Relaxed crystal structures

Mn3Fe3GaSiB (P-6), relaxed in r2SCAN:
{"group": "P-6", "cell": {"a": 6.371, "c": 2.98}, "sites": [["Fe", "3j", 0.2404, 0.9988, 0], ["Mn", "3k", 0.6237, 0.9878, 0.5], ["Si", "1c", "1/3", "2/3", 0], ["Ga", "1e", "2/3", "1/3", 0], ["B", "1b", 0, 0, 0.5]]}
